Relaxed point defects in V4GaC2 (Cmcm)

Each is one defect in a periodic cell, named by the atoms that it adds and removes. Nearby atoms may have rearranged, and its site needn't be the most stable one. Unless it was free, the lattice is the bulk crystal's, which may come from another functional.

One C vacancy (C23Ga12V48, net moment 0.3 μB), relaxed in r2SCAN:
83
Lattice="9.133 0 0 0 -9.9051 0 0 0 -10.3936" pbc="T T T"
V 3.045 -9.897 -10.382
V 6.088 -9.897 -10.382
V 4.567 -4.948 -10.385
C 3.048 -6.279 -9.773
C 6.085 -6.279 -9.773
C 1.517 -1.328 -9.776
C 4.567 -1.331 -9.772
C 7.616 -1.328 -9.776
V 1.568 -7.54 -9.267
V 4.567 -7.494 -9.294
V 7.565 -7.54 -9.267
V 0 -2.554 -9.31
V 3.035 -2.54 -9.295
V 6.098 -2.54 -9.295
V 0 -6.015 -8.066
Ga 3.069 -8.857 -7.778
Ga 6.064 -8.857 -7.778
Ga 0 -8.827 -7.801
V 3.043 -5.828 -7.808
V 6.09 -5.828 -7.808
Ga 1.469 -3.928 -7.803
Ga 4.567 -3.877 -7.797
Ga 7.664 -3.928 -7.803
V 1.521 -0.882 -7.796
V 4.567 -0.925 -7.781
V 7.612 -0.882 -7.796
V 1.522 -7.493 -6.29
V 4.567 -7.484 -6.278
V 7.611 -7.493 -6.29
V 3.032 -2.56 -6.29
V 6.101 -2.56 -6.29
V 0 -2.521 -6.288
C 0 -6.279 -5.877
C 3.036 -6.278 -5.825
C 6.097 -6.278 -5.825
C 1.525 -1.329 -5.814
C 4.567 -1.348 -5.808
C 7.608 -1.329 -5.814
V 0 -9.897 -5.198
V 1.503 -4.96 -5.212
V 4.567 -4.951 -5.196
V 7.63 -4.96 -5.212
V 3.044 -0.003 -5.191
V 6.089 -0.003 -5.191
C 1.521 -8.571 -4.581
C 4.567 -8.569 -4.573
C 7.612 -8.571 -4.581
C 0 -3.626 -4.583
C 3.04 -3.625 -4.579
C 6.093 -3.625 -4.579
V 0 -7.358 -4.107
V 3.038 -7.355 -4.104
V 6.095 -7.355 -4.104
V 1.518 -2.418 -4.103
V 4.567 -2.413 -4.102
V 7.615 -2.418 -4.103
V 1.508 -8.978 -2.586
V 4.567 -9.006 -2.595
V 7.625 -8.978 -2.586
Ga 1.509 -6.031 -2.576
Ga 4.567 -6.022 -2.596
Ga 7.624 -6.031 -2.576
V 0 -4.072 -2.587
V 3.045 -4.064 -2.602
V 6.088 -4.064 -2.602
Ga 0 -1.053 -2.599
Ga 3.033 -1.055 -2.599
Ga 6.1 -1.055 -2.599
V 3.039 -7.35 -1.078
V 6.094 -7.35 -1.078
V 1.511 -2.408 -1.096
V 4.567 -2.4 -1.09
V 7.622 -2.408 -1.096
V 0 -7.249 -0.913
C 1.52 -8.565 -0.621
C 4.567 -8.566 -0.615
C 7.613 -8.565 -0.621
C 0 -3.661 -0.6
C 3.049 -3.615 -0.62
C 6.084 -3.615 -0.62
V 0 -9.883 -0.006
V 1.608 -4.918 -0.026
V 7.525 -4.918 -0.026
